Relaxed surfaces of ZrTe (Pnma)

Miller indices refer to the conventional cell with roughly a = 7.4 Å, b = 3.8 Å, c = 6.9 Å. A slab's termination, or an adsorbate's site, needn't be the most stable one. Unless it was free, the lattice is the bulk crystal's, which may come from another functional.

A (101) slab (8 Te and 8 Zr atoms), relaxed in RPBE:
16
Lattice="3.8242 0 0 0 10.2951 0 0 0 23.8951" pbc="T T F"
Te 0.956 0.627 7.497
Te 0.956 6.471 8.062
Zr 0.956 3.555 8.541
Zr 2.868 8.848 8.458
Zr 2.868 5.518 10.196
Zr 0.956 0.27 10.399
Te 2.868 2.623 10.531
Te 2.868 8.471 11.307
Te 0.956 5.542 12.588
Te 0.956 1.095 13.364
Zr 2.868 3.448 13.496
Zr 0.956 8.495 13.699
Zr 2.868 0.162 15.354
Zr 0.956 5.165 15.437
Te 2.868 7.542 15.833
Te 2.868 3.091 16.398

A (101) slab with H added as an adsorbate (1 H, 16 Te and 16 Zr atoms), relaxed in RPBE with the first 18 atoms held:
33
Lattice="7.6484 0 0 0 10.2951 0 0 0 23.8951" pbc="T T F"
Te 0.956 0.627 6.247
Te 4.78 0.627 6.247
Te 0.956 6.471 6.812
Te 4.78 6.471 6.812
Zr 2.868 8.848 7.208
Zr 6.692 8.848 7.208
Zr 0.956 3.555 7.291
Zr 4.78 3.555 7.291
Zr 2.868 5.518 8.946
Zr 6.692 5.518 8.946
Zr 0.956 0.27 9.149
Zr 4.78 0.27 9.149
Te 2.868 2.623 9.281
Te 6.692 2.623 9.281
Te 2.868 8.471 10.057
Te 6.692 8.471 10.057
Te 0.956 5.542 11.338
Te 4.78 5.542 11.338
Te 0.956 1.134 12.049
Te 4.78 1.086 12.247
Zr 2.888 3.455 12.252
Zr 6.673 3.455 12.252
Zr 0.956 8.508 12.391
Zr 4.78 8.497 12.457
Zr 2.641 0.215 14.19
Zr 6.919 0.215 14.19
Zr 0.956 5.2 14.179
Zr 4.78 5.214 14.188
Te 2.854 7.575 14.556
Te 6.707 7.575 14.556
Te 2.87 3.175 15.167
Te 6.691 3.175 15.167
H 0.956 0.27 15.303

A (101) slab with H added as an adsorbate (1 H, 16 Te and 16 Zr atoms), relaxed in RPBE with the first 18 atoms held:
33
Lattice="7.6484 0 0 0 10.2951 0 0 0 23.8951" pbc="T T F"
Te 0.956 0.627 6.247
Te 4.78 0.627 6.247
Te 0.956 6.471 6.812
Te 4.78 6.471 6.812
Zr 2.868 8.848 7.208
Zr 6.692 8.848 7.208
Zr 0.956 3.555 7.291
Zr 4.78 3.555 7.291
Zr 2.868 5.518 8.946
Zr 6.692 5.518 8.946
Zr 0.956 0.27 9.149
Zr 4.78 0.27 9.149
Te 2.868 2.623 9.281
Te 6.692 2.623 9.281
Te 2.868 8.471 10.057
Te 6.692 8.471 10.057
Te 0.956 5.542 11.338
Te 4.78 5.542 11.338
Te 0.956 1.104 12.069
Te 4.78 1.09 12.108
Zr 2.87 3.444 12.24
Zr 6.69 3.444 12.24
Zr 0.956 8.503 12.522
Zr 4.78 8.486 12.468
Zr 2.875 0.135 14.101
Zr 6.686 0.135 14.101
Zr 0.956 5.144 14.191
Zr 4.78 5.131 14.186
H 0.956 9.625 14.286
Te 2.905 7.477 14.604
Te 6.655 7.477 14.604
Te 2.868 3.068 15.14
Te 6.692 3.068 15.14

A (101) slab with OH added as an adsorbate (1 H, 1 O, 16 Te and 16 Zr atoms), relaxed in RPBE with the first 18 atoms held:
34
Lattice="7.6484 0 0 0 10.2951 0 0 0 23.8951" pbc="T T F"
Te 0.956 0.627 6.247
Te 4.78 0.627 6.247
Te 0.956 6.471 6.812
Te 4.78 6.471 6.812
Zr 2.868 8.848 7.208
Zr 6.692 8.848 7.208
Zr 0.956 3.555 7.291
Zr 4.78 3.555 7.291
Zr 2.868 5.518 8.946
Zr 6.692 5.518 8.946
Zr 0.956 0.27 9.149
Zr 4.78 0.27 9.149
Te 2.868 2.623 9.281
Te 6.692 2.623 9.281
Te 2.868 8.471 10.057
Te 6.692 8.471 10.057
Te 0.956 5.542 11.338
Te 4.78 5.542 11.338
Te 0.956 1.142 12.06
Te 4.781 1.096 12.269
Zr 2.883 3.454 12.259
Zr 6.678 3.455 12.262
Zr 0.956 8.514 12.401
Zr 4.779 8.493 12.438
Zr 2.65 0.204 14.209
Zr 6.912 0.204 14.211
Zr 0.957 5.207 14.17
Zr 4.779 5.241 14.18
Te 2.855 7.567 14.542
Te 6.705 7.565 14.539
Te 2.903 3.225 15.184
Te 6.659 3.228 15.186
O 0.957 0.367 15.594
H 0.957 1.169 16.145

A (101) slab with Te2 beyond the crystal's formula (12 Te and 10 Zr atoms), relaxed in r2SCAN:
22
Lattice="3.8125 0 0 0 10.2091 0 0 0 28.2956" pbc="T T F"
Te 2.859 3.45 7.329
Zr 0.953 1.502 8.133
Te 2.859 9.459 8.292
Te 0.953 6.104 9.655
Zr 2.859 3.99 10.381
Zr 0.953 9.033 10.618
Te 0.953 1.717 10.858
Zr 0.953 5.749 12.485
Zr 2.859 0.646 12.738
Te 2.859 7.991 12.674
Te 2.859 3.688 13.318
Te 0.953 0.471 14.978
Zr 0.953 3.514 15.557
Te 0.953 6.378 15.621
Zr 2.859 8.62 15.81
Te 2.859 2.442 17.437
Zr 2.859 5.336 17.678
Zr 0.953 0.169 17.915
Te 2.859 8.265 18.641
Te 0.953 4.91 20.004
Zr 2.859 2.658 20.163
Te 0.953 0.71 20.967

A (101) slab with Te4 beyond the crystal's formula (22 Te and 18 Zr atoms), relaxed in r2SCAN:
40
Lattice="3.8125 0 0 0 20.4181 0 0 0 28.2956" pbc="T T F"
Te 2.859 3.168 7.267
Zr 0.953 1.267 8.183
Te 2.859 8.947 8.253
Te 2.859 19.444 8.42
Te 0.953 5.844 9.509
Te 0.953 16.158 9.91
Zr 2.859 3.784 10.278
Zr 0.953 8.942 10.292
Te 0.953 11.916 10.392
Zr 2.859 14.167 10.827
Zr 0.953 19.103 10.755
Te 0.953 1.572 10.904
Zr 0.953 5.756 12.339
Te 2.859 8.002 12.441
Zr 2.859 10.895 12.401
Zr 2.859 0.593 12.841
Zr 0.953 15.872 12.806
Te 2.859 18.14 12.835
Te 2.859 3.704 13.221
Te 2.859 13.773 13.627
Te 0.953 10.805 14.668
Te 0.953 0.456 15.075
Zr 0.953 3.566 15.454
Te 0.953 6.437 15.46
Zr 2.859 8.705 15.489
Zr 0.953 13.682 15.895
Te 0.953 16.576 15.855
Zr 2.859 18.822 15.956
Te 2.859 2.588 17.391
Zr 2.859 5.474 17.541
Zr 0.953 10.411 17.469
Te 2.859 12.662 17.903
Zr 0.953 0.375 18.018
Zr 2.859 15.636 18.004
Te 2.859 8.419 18.386
Te 2.859 18.734 18.787
Te 0.953 5.133 19.876
Te 0.953 15.631 20.042
Zr 2.859 2.892 20.113
Te 0.953 0.992 21.028

A (101) slab with Te2 beyond the crystal's formula (18 Te and 16 Zr atoms), relaxed in r2SCAN:
34
Lattice="7.6249 0 0 0 10.2091 0 0 0 26.5503" pbc="T T F"
Te 2.857 8.799 7.498
Te 0.924 5.79 8.92
Te 4.793 5.78 8.878
Te 0.951 1.542 9.514
Te 4.766 1.538 9.512
Zr 1.139 8.81 9.716
Zr 4.576 8.804 9.711
Zr 2.858 3.84 9.86
Zr 6.671 3.798 9.894
Zr 2.863 0.577 11.572
Zr 6.67 0.58 11.554
Te 6.673 7.917 11.7
Zr 0.93 5.619 11.815
Zr 4.786 5.606 11.765
Te 2.854 7.895 11.851
Te 6.675 3.535 12.702
Te 2.856 3.551 12.684
Te 0.95 0.625 13.849
Te 4.769 0.608 13.867
Te 4.771 6.473 14.699
Zr 6.695 8.749 14.736
Zr 2.839 8.762 14.786
Te 0.952 6.452 14.851
Zr 0.955 3.58 14.997
Zr 4.762 3.582 14.978
Zr 4.766 0.319 16.691
Zr 0.954 0.361 16.656
Zr 3.049 5.564 16.839
Zr 6.486 5.559 16.834
Te 2.859 2.621 17.038
Te 6.674 2.617 17.036
Te 6.701 8.579 17.63
Te 2.832 8.589 17.672
Te 4.767 5.57 19.052

A (101) slab with Te2 beyond the crystal's formula (24 Te and 22 Zr atoms), relaxed in r2SCAN:
46
Lattice="3.8125 0 0 0 20.4181 0 0 0 28.9237" pbc="T T F"
Te 0.953 0.102 7.416
Te 0.953 10.754 7.53
Te 0.953 16.358 8.117
Te 0.953 6.369 8.242
Zr 2.859 18.668 8.432
Zr 2.859 8.719 8.488
Zr 0.953 13.549 8.662
Zr 0.953 0.21 10.319
Te 2.859 2.533 10.26
Zr 2.859 5.396 10.25
Zr 2.859 15.534 10.278
Zr 0.953 10.403 10.424
Te 2.859 12.686 10.646
Te 2.859 8.315 11.274
Te 2.859 18.548 11.262
Te 0.953 5.368 12.509
Te 0.953 15.562 12.672
Te 0.953 0.974 13.326
Zr 2.859 3.247 13.312
Te 0.953 11.215 13.419
Zr 0.953 8.333 13.535
Zr 2.859 13.516 13.578
Zr 0.953 18.523 13.556
Zr 0.953 5.012 15.346
Zr 2.859 0.005 15.368
Zr 2.859 10.195 15.389
Te 2.859 7.313 15.505
Zr 0.953 15.281 15.612
Te 2.859 17.554 15.598
Te 2.859 2.966 16.252
Te 2.859 13.16 16.415
Te 0.953 10.213 17.65
Te 0.953 20.398 17.661
Te 0.953 5.842 18.278
Zr 2.859 8.125 18.5
Zr 0.953 2.994 18.646
Zr 2.859 18.318 18.605
Zr 0.953 13.132 18.673
Te 0.953 15.996 18.664
Zr 2.859 4.979 20.261
Zr 0.953 9.809 20.436
Zr 0.953 20.278 20.491
Te 2.859 12.159 20.682
Te 2.859 2.17 20.807
Te 2.859 7.774 21.394
Te 2.859 18.426 21.507

A (101) slab with H added as an adsorbate (1 H, 16 Te and 16 Zr atoms), relaxed in r2SCAN with the first 16 atoms held:
33
Lattice="7.6249 0 0 0 10.2091 0 0 0 23.8289" pbc="T T F"
Te 0.953 0.555 6.251
Te 4.766 0.555 6.251
Te 0.953 6.362 6.831
Te 4.766 6.362 6.831
Zr 2.859 8.711 7.202
Zr 6.672 8.711 7.202
Zr 0.953 3.463 7.281
Zr 4.766 3.463 7.281
Zr 2.859 5.398 8.934
Zr 6.672 5.398 8.934
Zr 0.953 0.203 9.131
Zr 4.766 0.203 9.131
Te 2.859 2.523 9.245
Te 6.672 2.523 9.245
Te 2.859 8.338 10.033
Te 6.672 8.338 10.033
Te 0.953 5.392 11.285
Te 4.766 5.423 11.286
Te 0.953 1.058 12.022
Te 4.766 0.998 12.207
Zr 2.89 3.343 12.198
Zr 6.641 3.343 12.198
Zr 0.953 8.363 12.335
Zr 4.766 8.343 12.397
Zr 2.647 0.128 14.13
Zr 6.884 0.128 14.13
Zr 0.953 5.073 14.11
Zr 4.766 5.09 14.12
Te 2.844 7.42 14.471
Te 6.688 7.42 14.471
Te 2.863 3.071 15.086
Te 6.668 3.071 15.086
H 0.953 0.204 15.207

A (101) slab with H added as an adsorbate (1 H, 16 Te and 16 Zr atoms), relaxed in r2SCAN with the first 16 atoms held:
33
Lattice="7.6249 0 0 0 10.2091 0 0 0 23.8289" pbc="T T F"
Te 0.953 0.555 6.251
Te 4.766 0.555 6.251
Te 0.953 6.362 6.831
Te 4.766 6.362 6.831
Zr 2.859 8.711 7.202
Zr 6.672 8.711 7.202
Zr 0.953 3.463 7.281
Zr 4.766 3.463 7.281
Zr 2.859 5.398 8.934
Zr 6.672 5.398 8.934
Zr 0.953 0.203 9.131
Zr 4.766 0.203 9.131
Te 2.859 2.523 9.245
Te 6.672 2.523 9.245
Te 2.859 8.338 10.033
Te 6.672 8.338 10.033
Te 0.953 5.412 11.304
Te 4.766 5.411 11.299
Te 0.953 1.019 12.03
Te 4.766 1.006 12.086
Zr 2.864 3.328 12.193
Zr 6.668 3.328 12.193
Zr 0.953 8.337 12.447
Zr 4.766 8.344 12.427
Zr 2.835 0.039 14.042
Zr 6.696 0.039 14.042
Zr 0.953 5.003 14.137
Zr 4.766 4.99 14.132
H 0.953 9.456 14.228
Te 2.891 7.312 14.518
Te 6.641 7.312 14.518
Te 2.86 2.947 15.074
Te 6.671 2.947 15.074

A (101) slab with OH added as an adsorbate (1 H, 1 O, 16 Te and 16 Zr atoms), relaxed in r2SCAN with the first 16 atoms held:
34
Lattice="7.6249 0 0 0 10.2091 0 0 0 23.8289" pbc="T T F"
Te 0.953 0.555 6.251
Te 4.766 0.555 6.251
Te 0.953 6.362 6.831
Te 4.766 6.362 6.831
Zr 2.859 8.711 7.202
Zr 6.672 8.711 7.202
Zr 0.953 3.463 7.281
Zr 4.766 3.463 7.281
Zr 2.859 5.398 8.934
Zr 6.672 5.398 8.934
Zr 0.953 0.203 9.131
Zr 4.766 0.203 9.131
Te 2.859 2.523 9.245
Te 6.672 2.523 9.245
Te 2.859 8.338 10.033
Te 6.672 8.338 10.033
Te 0.953 5.411 11.283
Te 4.766 5.384 11.281
Te 4.766 1.057 12.026
Te 0.953 1.005 12.234
Zr 2.836 3.335 12.207
Zr 6.696 3.336 12.207
Zr 4.766 8.36 12.344
Zr 0.953 8.338 12.379
Zr 3.076 0.108 14.146
Zr 6.456 0.108 14.146
Zr 0.954 5.104 14.112
Zr 4.765 5.074 14.101
Te 2.873 7.405 14.457
Te 6.658 7.404 14.457
Te 2.829 3.107 15.107
Te 6.703 3.108 15.108
O 4.766 0.294 15.485
H 4.766 1.083 16.042

A (101) slab with N added as an adsorbate (1 N, 16 Te and 16 Zr atoms), relaxed in r2SCAN with the first 16 atoms held:
33
Lattice="7.6249 0 0 0 10.2091 0 0 0 23.8289" pbc="T T F"
Te 0.953 0.555 6.251
Te 4.766 0.555 6.251
Te 0.953 6.362 6.831
Te 4.766 6.362 6.831
Zr 2.859 8.711 7.202
Zr 6.672 8.711 7.202
Zr 0.953 3.463 7.281
Zr 4.766 3.463 7.281
Zr 2.859 5.398 8.934
Zr 6.672 5.398 8.934
Zr 0.953 0.203 9.131
Zr 4.766 0.203 9.131
Te 2.859 2.523 9.245
Te 6.672 2.523 9.245
Te 2.859 8.338 10.033
Te 6.672 8.338 10.033
Te 0.953 5.403 11.295
Te 4.766 5.417 11.284
Te 0.953 1.056 11.948
Te 4.766 0.983 12.063
Zr 2.871 3.315 12.187
Zr 6.66 3.315 12.187
Zr 4.766 8.317 12.421
Zr 0.953 8.384 12.494
Zr 0.953 5.011 14.116
Zr 4.766 4.974 14.093
Zr 2.763 0.137 14.153
Zr 6.768 0.137 14.153
N 0.953 9.617 14.412
Te 2.921 7.227 14.503
Te 6.611 7.227 14.503
Te 2.852 2.99 15.112
Te 6.679 2.99 15.112

A (101) slab with N added as an adsorbate (1 N, 16 Te and 16 Zr atoms), relaxed in r2SCAN with the first 16 atoms held:
33
Lattice="7.6249 0 0 0 10.2091 0 0 0 23.8289" pbc="T T F"
Te 0.953 0.555 6.251
Te 4.766 0.555 6.251
Te 0.953 6.362 6.831
Te 4.766 6.362 6.831
Zr 2.859 8.711 7.202
Zr 6.672 8.711 7.202
Zr 0.953 3.463 7.281
Zr 4.766 3.463 7.281
Zr 2.859 5.398 8.934
Zr 6.672 5.398 8.934
Zr 0.953 0.203 9.131
Zr 4.766 0.203 9.131
Te 2.859 2.523 9.245
Te 6.672 2.523 9.245
Te 2.859 8.338 10.033
Te 6.672 8.338 10.033
Te 0.952 5.419 11.279
Te 4.765 5.395 11.285
Te 4.764 1.055 12.055
Te 0.954 1.022 12.213
Zr 2.835 3.341 12.216
Zr 6.694 3.339 12.214
Zr 4.767 8.324 12.297
Zr 0.952 8.358 12.333
Zr 0.952 5.135 14.102
Zr 4.766 5.111 14.115
Zr 3.142 0.22 14.3
Zr 6.386 0.221 14.298
Te 2.846 7.434 14.421
Te 6.684 7.435 14.422
Te 2.837 3.16 15.114
Te 6.691 3.158 15.113
N 4.764 0.165 15.326
